Relaxed structures from a DFT study of the etch step (*Si)(*SiH)2SiH + HF(g) + H2O(g) → (*Si)(*SiH)SiHF + *SiH2 + H2O(g) (HF breaking the Si-Si chain bond, with H2O as the proton's relay) on Si(110), with one H on each top Si atom

They can include metastable forms, forms that only their symmetry keeps from distorting, and reference structures, such as a clean host or a free molecule. Many lattices were held, and may come from another functional. Learned potentials proposed many of the starting structures, and made any amorphous part.

A slab (1 F, 27 H, 1 O and 60 Si atoms), relaxed in r2SCAN+rVV10 with the first 24 atoms held:
89
Lattice="11.531 0 0 0 10.8715 0 0 0 25" pbc="T T F"
H 0 0.874 6
H 3.844 0.874 6
H 7.687 0.874 6
H 1.922 3.203 6
H 5.766 3.203 6
H 9.609 3.203 6
H 0 6.309 6
H 3.844 6.309 6
H 7.687 6.309 6
H 1.922 8.639 6
H 5.766 8.639 6
H 9.609 8.639 6
Si 0 0 7.214
Si 3.844 0 7.214
Si 7.687 0 7.214
Si 1.922 4.077 7.214
Si 5.766 4.077 7.214
Si 9.609 4.077 7.214
Si 0 5.436 7.214
Si 3.844 5.436 7.214
Si 7.687 5.436 7.214
Si 1.922 9.513 7.214
Si 5.766 9.513 7.214
Si 9.609 9.513 7.214
Si 0 1.359 9.127
Si 3.844 1.359 9.127
Si 7.688 1.359 9.126
Si 1.922 2.716 9.127
Si 5.766 2.716 9.122
Si 9.61 2.718 9.128
Si 0 6.796 9.127
Si 3.843 6.797 9.126
Si 7.688 6.796 9.126
Si 1.922 8.154 9.128
Si 5.766 8.154 9.127
Si 9.609 8.154 9.127
Si 7.687 0 11.045
Si 1.922 4.079 11.042
Si 5.767 4.08 11.033
Si 9.608 4.078 11.045
Si -0.001 5.436 11.045
Si 3.845 5.436 11.041
Si 7.687 5.438 11.044
Si 1.923 9.512 11.047
Si 5.767 9.511 11.047
Si 9.608 9.512 11.045
Si 0 10.869 11.044
Si 3.846 10.87 11.045
Si 3.853 1.366 12.959
Si 7.685 1.364 12.961
Si 11.527 1.359 12.961
Si 1.922 2.71 12.954
Si 5.77 2.733 12.952
Si 9.609 2.72 12.964
Si 3.847 6.79 12.964
Si 7.687 6.787 12.97
Si 11.529 6.799 12.961
Si 1.925 8.151 12.965
Si 5.768 8.15 12.966
Si 9.605 8.153 12.963
Si 1.919 4.1 14.845
Si 5.776 4.083 14.873
Si 9.606 4.085 14.876
Si 3.852 5.425 14.879
Si 7.69 5.432 14.892
Si 11.523 5.432 14.869
Si 1.921 9.524 14.871
Si 5.769 9.518 14.876
Si 9.607 9.522 14.871
Si 3.847 10.861 14.862
Si 7.687 10.866 14.87
Si 11.529 10.862 14.869
H 5.787 3.139 16.026
H 0.002 0.864 16.083
H 3.843 0.864 16.081
H 7.687 0.865 16.085
H 1.895 3.218 16.063
H 9.623 3.21 16.087
H 0.009 6.299 16.086
H 3.82 6.302 16.085
H 7.696 6.312 16.094
H 1.926 8.658 16.088
H 5.762 8.652 16.093
H 9.607 8.652 16.086
H 3.158 3.468 17.515
H 4.295 2.514 17.867
F 5.692 5.174 17.881
H 5.009 4.521 18.017
O 3.891 3.348 18.135

A slab (1 F, 27 H, 1 O and 60 Si atoms), relaxed in r2SCAN+rVV10 with the first 24 atoms held:
89
Lattice="11.531 0 0 0 10.8715 0 0 0 25" pbc="T T F"
H 0 0.874 6
H 3.844 0.874 6
H 7.687 0.874 6
H 1.922 3.203 6
H 5.766 3.203 6
H 9.609 3.203 6
H 0 6.309 6
H 3.844 6.309 6
H 7.687 6.309 6
H 1.922 8.639 6
H 5.766 8.639 6
H 9.609 8.639 6
Si 0 0 7.214
Si 3.844 0 7.214
Si 7.687 0 7.214
Si 1.922 4.077 7.214
Si 5.766 4.077 7.214
Si 9.609 4.077 7.214
Si 0 5.436 7.214
Si 3.844 5.436 7.214
Si 7.687 5.436 7.214
Si 1.922 9.513 7.214
Si 5.766 9.513 7.214
Si 9.609 9.513 7.214
Si 3.848 1.364 9.123
Si 7.687 1.361 9.127
Si 11.52 1.369 9.118
Si 1.921 2.712 9.125
Si 5.764 2.725 9.141
Si 9.602 2.724 9.125
Si 0.003 6.79 9.123
Si 3.846 6.793 9.128
Si 7.686 6.792 9.132
Si 9.614 8.146 9.123
Si 1.921 8.154 9.124
Si 5.767 8.152 9.123
Si 3.85 0.006 11.037
Si 11.518 0.026 11.039
Si 1.925 4.066 11.043
Si 9.603 4.072 11.049
Si 0.003 5.42 11.033
Si 3.834 5.432 11.048
Si 5.773 9.518 11.032
Si 9.618 9.496 11.042
Si 1.906 9.557 11.009
Si 7.706 10.856 11.032
Si 5.764 4.077 11.08
Si 7.683 5.43 11.053
Si 0.011 6.792 12.932
Si 3.783 6.871 12.897
Si 9.6 8.107 12.945
Si 1.876 8.222 12.916
Si 5.743 8.155 12.938
Si 3.85 1.335 12.976
Si 7.714 1.303 12.97
Si 0.01 1.388 12.963
Si 1.956 2.732 12.979
Si 5.784 2.665 12.975
Si 9.608 2.721 12.974
Si 7.648 6.773 12.979
Si 0.058 5.437 14.842
Si 9.64 9.461 14.845
Si 11.505 0.012 14.856
Si 1.989 4.109 14.886
Si 9.666 4.123 14.863
Si 7.711 5.426 14.912
Si 5.745 9.48 14.863
Si 1.89 9.555 14.856
Si 3.841 10.847 14.886
Si 7.704 10.758 14.867
Si 3.572 5.835 14.966
Si 6.31 3.549 15.088
H 4.949 5.602 15.466
H 7.248 2.566 15.677
H 3.001 6.834 15.909
H 0.041 6.322 16.046
H 7.747 0.659 16.139
H 3.848 0.847 16.097
H 11.471 0.867 16.08
H 1.996 3.269 16.118
H 9.691 3.263 16.084
H 7.692 6.272 16.141
H 5.737 8.581 16.058
H 9.677 8.598 16.064
H 1.832 8.694 16.07
F 5.1 3.444 16.174
H 4.007 2.744 17.662
O 3.384 2.372 18.297
H 3.93 2.107 19.043

A slab (1 F, 27 H, 1 O and 60 Si atoms), relaxed in r2SCAN+rVV10 with the first 24 atoms held:
89
Lattice="11.531 0 0 0 10.8715 0 0 0 25" pbc="T T F"
H 0 0.874 6
H 3.844 0.874 6
H 7.687 0.874 6
H 1.922 3.203 6
H 5.766 3.203 6
H 9.609 3.203 6
H 0 6.309 6
H 3.844 6.309 6
H 7.687 6.309 6
H 1.922 8.639 6
H 5.766 8.639 6
H 9.609 8.639 6
Si 0 0 7.214
Si 3.844 0 7.214
Si 7.687 0 7.214
Si 1.922 4.077 7.214
Si 5.766 4.077 7.214
Si 9.609 4.077 7.214
Si 0 5.436 7.214
Si 3.844 5.436 7.214
Si 7.687 5.436 7.214
Si 1.922 9.513 7.214
Si 5.766 9.513 7.214
Si 9.609 9.513 7.214
Si -0.001 1.359 9.127
Si 3.843 1.359 9.127
Si 7.687 1.359 9.126
Si 1.921 2.716 9.126
Si 5.765 2.716 9.122
Si 9.609 2.717 9.128
Si -0.001 6.796 9.127
Si 3.843 6.797 9.125
Si 7.687 6.796 9.126
Si 1.921 8.154 9.127
Si 5.765 8.153 9.127
Si 9.609 8.154 9.127
Si 7.686 0 11.044
Si 1.921 4.079 11.041
Si 5.766 4.08 11.034
Si 9.607 4.078 11.045
Si 3.844 5.436 11.041
Si 7.687 5.438 11.044
Si 11.529 5.436 11.045
Si 1.922 9.512 11.046
Si 5.766 9.511 11.046
Si 9.607 9.512 11.046
Si 3.844 10.869 11.043
Si 11.529 10.869 11.044
Si 3.85 1.365 12.957
Si 7.683 1.363 12.96
Si 11.525 1.359 12.96
Si 1.92 2.71 12.953
Si 5.767 2.731 12.953
Si 9.606 2.721 12.964
Si 3.845 6.788 12.963
Si 7.686 6.787 12.97
Si 11.528 6.798 12.962
Si 5.766 8.15 12.964
Si 1.924 8.15 12.964
Si 9.604 8.153 12.964
Si 1.919 4.099 14.843
Si 5.774 4.082 14.874
Si 9.605 4.084 14.876
Si 3.852 5.426 14.879
Si 7.688 5.431 14.891
Si 11.523 5.43 14.87
Si 1.918 9.523 14.87
Si 5.766 9.517 14.875
Si 9.604 9.523 14.872
Si 3.844 10.859 14.86
Si 7.683 10.866 14.868
Si 11.527 10.863 14.868
H 5.783 3.145 16.034
H -0.001 0.865 16.082
H 3.838 0.863 16.078
H 7.681 0.865 16.084
H 1.897 3.214 16.059
H 9.62 3.209 16.087
H 0.014 6.293 16.089
H 3.818 6.305 16.083
H 7.691 6.31 16.095
H 5.76 8.649 16.091
H 1.921 8.658 16.088
H 9.604 8.653 16.087
H 3.167 3.404 17.486
F 5.651 5.192 17.895
H 4.291 2.503 17.995
H 4.975 4.533 18.026
O 3.864 3.352 18.156

A slab (1 F, 27 H, 1 O and 60 Si atoms), relaxed in r2SCAN+rVV10 with the first 24 atoms held:
89
Lattice="11.531 0 0 0 10.8715 0 0 0 25" pbc="T T F"
H 0 0.874 6
H 3.844 0.874 6
H 7.687 0.874 6
H 1.922 3.203 6
H 5.766 3.203 6
H 9.609 3.203 6
H 0 6.309 6
H 3.844 6.309 6
H 7.687 6.309 6
H 1.922 8.639 6
H 5.766 8.639 6
H 9.609 8.639 6
Si 0 0 7.214
Si 3.844 0 7.214
Si 7.687 0 7.214
Si 1.922 4.077 7.214
Si 5.766 4.077 7.214
Si 9.609 4.077 7.214
Si 0 5.436 7.214
Si 3.844 5.436 7.214
Si 7.687 5.436 7.214
Si 1.922 9.513 7.214
Si 5.766 9.513 7.214
Si 9.609 9.513 7.214
Si 0.001 1.359 9.127
Si 3.844 1.359 9.127
Si 7.687 1.359 9.127
Si 1.922 2.717 9.127
Si 5.765 2.717 9.124
Si 9.61 2.716 9.126
Si 0 6.796 9.127
Si 3.844 6.795 9.126
Si 7.688 6.797 9.125
Si 1.922 8.154 9.127
Si 5.765 8.154 9.127
Si 9.61 8.154 9.127
Si 3.845 0.001 11.046
Si 1.923 4.077 11.045
Si 5.765 4.078 11.039
Si 9.609 4.078 11.04
Si 0.001 5.435 11.044
Si 3.844 5.437 11.044
Si 7.687 5.435 11.039
Si 1.924 9.512 11.046
Si 5.764 9.511 11.046
Si 9.608 9.513 11.045
Si 0.001 10.869 11.043
Si 7.685 10.87 11.045
Si 0.004 1.359 12.959
Si 3.848 1.363 12.963
Si 7.679 1.362 12.96
Si 1.924 2.718 12.963
Si 5.764 2.733 12.963
Si 9.608 2.709 12.951
Si 0.001 6.797 12.961
Si 3.845 6.785 12.969
Si 7.686 6.794 12.956
Si 1.927 8.151 12.964
Si 5.763 8.151 12.964
Si 9.608 8.152 12.962
Si 9.609 4.097 14.841
Si 1.926 4.083 14.874
Si 5.761 4.09 14.885
Si 0.007 5.426 14.867
Si 3.842 5.433 14.894
Si 7.683 5.434 14.87
Si 1.924 9.522 14.871
Si 5.764 9.518 14.875
Si 9.609 9.523 14.868
Si 0.002 10.862 14.866
Si 3.846 10.864 14.871
Si 7.685 10.862 14.867
H 3.844 0.864 16.085
H 7.69 0.864 16.083
H 11.529 0.864 16.08
H 1.911 3.208 16.085
H 5.78 3.165 16.057
H 9.614 3.213 16.058
H 3.82 6.323 16.088
H 7.719 6.314 16.075
H 11.52 6.292 16.086
H 5.768 8.645 16.088
H 1.92 8.653 16.086
H 9.608 8.654 16.084
H 8.076 3.384 17.424
F 5.696 5.281 17.855
H 6.447 4.717 18.021
O 7.75 3.779 18.243
H 8.501 4.269 18.597

A slab (1 F, 27 H, 1 O and 60 Si atoms), relaxed in r2SCAN+rVV10 with the first 24 atoms held:
89
Lattice="11.531 0 0 0 10.8715 0 0 0 25" pbc="T T F"
H 0 0.874 6
H 3.844 0.874 6
H 7.687 0.874 6
H 1.922 3.203 6
H 5.766 3.203 6
H 9.609 3.203 6
H 0 6.309 6
H 3.844 6.309 6
H 7.687 6.309 6
H 1.922 8.639 6
H 5.766 8.639 6
H 9.609 8.639 6
Si 0 0 7.214
Si 3.844 0 7.214
Si 7.687 0 7.214
Si 1.922 4.077 7.214
Si 5.766 4.077 7.214
Si 9.609 4.077 7.214
Si 0 5.436 7.214
Si 3.844 5.436 7.214
Si 7.687 5.436 7.214
Si 1.922 9.513 7.214
Si 5.766 9.513 7.214
Si 9.609 9.513 7.214
Si 0 1.358 9.127
Si 3.844 1.358 9.127
Si 7.688 1.358 9.126
Si 1.922 2.716 9.126
Si 5.766 2.716 9.125
Si 9.61 2.717 9.127
Si 0 6.795 9.127
Si 3.844 6.797 9.124
Si 7.688 6.795 9.126
Si 1.922 8.153 9.127
Si 5.767 8.154 9.127
Si 9.609 8.154 9.127
Si 3.846 -0.001 11.045
Si 7.688 0.001 11.046
Si 1.922 4.076 11.042
Si 5.768 4.076 11.041
Si 9.608 4.076 11.045
Si 0 5.434 11.043
Si 3.845 5.433 11.037
Si 7.688 5.435 11.042
Si 1.923 9.513 11.044
Si 5.768 9.511 11.045
Si 9.608 9.511 11.046
Si 0 10.869 11.044
Si -0.001 1.359 12.96
Si 3.852 1.362 12.96
Si 7.684 1.362 12.963
Si 1.924 2.712 12.957
Si 5.767 2.731 12.965
Si 9.609 2.718 12.964
Si 0.001 6.796 12.959
Si 3.848 6.794 12.951
Si 7.689 6.782 12.967
Si 5.772 8.149 12.962
Si 9.607 8.148 12.963
Si 1.925 8.15 12.96
Si 1.921 4.081 14.863
Si 5.776 4.079 14.894
Si 9.608 4.084 14.874
Si 0 5.423 14.864
Si 3.851 5.415 14.85
Si 7.69 5.43 14.891
Si 1.925 9.525 14.864
Si 5.767 9.516 14.87
Si 9.609 9.52 14.868
Si 0 10.861 14.867
Si 3.849 10.864 14.868
Si 7.686 10.862 14.869
H 3.826 6.328 16.04
H 0.004 0.86 16.083
H 3.845 0.862 16.084
H 7.685 0.86 16.085
H 1.925 3.217 16.084
H 5.752 3.168 16.072
H 9.624 3.209 16.085
H 0.01 6.294 16.081
H 7.712 6.322 16.084
H 5.762 8.645 16.085
H 1.926 8.655 16.081
H 9.613 8.652 16.085
H 3.035 5.58 17.775
F 5.979 5.21 17.951
H 5.061 5.146 18.194
O 3.461 5.074 18.48
H 3.163 5.47 19.306

A slab (1 F, 27 H, 1 O and 60 Si atoms), relaxed in r2SCAN+rVV10 with the first 24 atoms held:
89
Lattice="11.531 0 0 0 10.8715 0 0 0 25" pbc="T T F"
H 0 0.874 6
H 3.844 0.874 6
H 7.687 0.874 6
H 1.922 3.203 6
H 5.766 3.203 6
H 9.609 3.203 6
H 0 6.309 6
H 3.844 6.309 6
H 7.687 6.309 6
H 1.922 8.639 6
H 5.766 8.639 6
H 9.609 8.639 6
Si 0 0 7.214
Si 3.844 0 7.214
Si 7.687 0 7.214
Si 1.922 4.077 7.214
Si 5.766 4.077 7.214
Si 9.609 4.077 7.214
Si 0 5.436 7.214
Si 3.844 5.436 7.214
Si 7.687 5.436 7.214
Si 1.922 9.513 7.214
Si 5.766 9.513 7.214
Si 9.609 9.513 7.214
Si -0.001 1.359 9.127
Si 3.844 1.359 9.127
Si 7.687 1.359 9.127
Si 1.921 2.716 9.126
Si 5.766 2.717 9.123
Si 9.609 2.718 9.128
Si 0 6.796 9.127
Si 3.843 6.797 9.125
Si 7.687 6.796 9.126
Si 1.921 8.154 9.127
Si 5.765 8.154 9.127
Si 9.609 8.154 9.127
Si 3.844 -0.001 11.045
Si 7.686 0.001 11.045
Si 1.921 4.079 11.042
Si 5.766 4.079 11.035
Si 9.608 4.077 11.045
Si 3.844 5.435 11.04
Si 7.687 5.438 11.044
Si 11.529 5.436 11.045
Si 1.922 9.513 11.046
Si 5.765 9.511 11.046
Si 9.607 9.513 11.045
Si 11.53 10.87 11.044
Si 3.851 1.366 12.959
Si 7.683 1.363 12.962
Si 11.527 1.359 12.961
Si 1.921 2.711 12.955
Si 5.768 2.732 12.955
Si 9.607 2.72 12.965
Si 3.844 6.789 12.962
Si 7.685 6.788 12.969
Si 11.528 6.8 12.96
Si 1.924 8.151 12.963
Si 5.765 8.15 12.964
Si 9.604 8.154 12.963
Si 1.916 4.102 14.844
Si 5.772 4.085 14.876
Si 9.604 4.086 14.875
Si 3.85 5.428 14.879
Si 7.686 5.433 14.89
Si 11.521 5.433 14.868
Si 1.92 9.521 14.871
Si 5.767 9.517 14.876
Si 9.607 9.521 14.872
Si 3.846 10.859 14.862
Si 7.685 10.864 14.87
Si 11.529 10.862 14.868
H 5.784 3.145 16.033
H 0.002 0.864 16.082
H 3.84 0.862 16.081
H 7.685 0.863 16.085
H 1.891 3.217 16.06
H 9.618 3.212 16.087
H 0.008 6.299 16.086
H 3.815 6.31 16.081
H 7.694 6.313 16.093
H 5.761 8.646 16.09
H 1.925 8.655 16.088
H 9.608 8.651 16.087
H 3.123 3.418 17.54
H 4.256 2.469 17.919
F 5.609 5.174 17.884
H 4.951 4.498 18.028
O 3.853 3.309 18.165

A slab (1 F, 25 H and 60 Si atoms), relaxed in r2SCAN+rVV10 with the first 24 atoms held:
86
Lattice="11.531 0 0 0 10.8715 0 0 0 25" pbc="T T F"
H 0 0.874 6
H 3.844 0.874 6
H 7.687 0.874 6
H 1.922 3.203 6
H 5.766 3.203 6
H 9.609 3.203 6
H 0 6.309 6
H 3.844 6.309 6
H 7.687 6.309 6
H 1.922 8.639 6
H 5.766 8.639 6
H 9.609 8.639 6
Si 0 0 7.214
Si 3.844 0 7.214
Si 7.687 0 7.214
Si 1.922 4.077 7.214
Si 5.766 4.077 7.214
Si 9.609 4.077 7.214
Si 0 5.436 7.214
Si 3.844 5.436 7.214
Si 7.687 5.436 7.214
Si 1.922 9.513 7.214
Si 5.766 9.513 7.214
Si 9.609 9.513 7.214
Si 3.847 1.363 9.123
Si 7.687 1.361 9.126
Si 11.52 1.369 9.118
Si 1.921 2.713 9.125
Si 5.764 2.724 9.14
Si 9.602 2.724 9.125
Si 0.004 6.789 9.123
Si 3.847 6.793 9.129
Si 7.686 6.793 9.132
Si 9.615 8.145 9.121
Si 1.922 8.153 9.124
Si 5.766 8.152 9.123
Si 3.85 0.005 11.038
Si 11.517 0.025 11.039
Si 1.926 4.067 11.043
Si 9.603 4.073 11.048
Si 0.004 5.42 11.033
Si 3.836 5.432 11.049
Si 5.773 9.518 11.032
Si 9.618 9.494 11.04
Si 1.905 9.555 11.01
Si 7.706 10.854 11.029
Si 5.765 4.076 11.077
Si 7.682 5.43 11.052
Si 0.01 6.79 12.933
Si 3.788 6.87 12.9
Si 9.599 8.103 12.942
Si 1.877 8.218 12.916
Si 5.745 8.157 12.94
Si 3.854 1.339 12.974
Si 7.716 1.302 12.965
Si 0.01 1.39 12.961
Si 1.958 2.732 12.979
Si 5.789 2.666 12.971
Si 9.607 2.721 12.972
Si 7.646 6.769 12.982
Si 11.504 0.009 14.849
Si 0.05 5.432 14.842
Si 9.639 9.458 14.84
Si 1.989 4.115 14.883
Si 9.657 4.12 14.862
Si 7.698 5.417 14.913
Si 5.749 9.484 14.866
Si 1.891 9.555 14.853
Si 3.842 10.848 14.884
Si 7.709 10.762 14.864
Si 3.567 5.845 14.974
Si 6.29 3.542 15.093
H 4.936 5.615 15.493
H 7.237 2.563 15.677
H 2.978 6.846 15.904
H 7.767 0.664 16.134
H 3.851 0.852 16.093
H 11.467 0.862 16.076
H 1.992 3.277 16.117
H 9.685 3.257 16.082
F 5.063 3.438 16.141
H 0.037 6.312 16.05
H 7.689 6.271 16.137
H 5.738 8.588 16.063
H 9.678 8.599 16.062
H 1.831 8.7 16.073
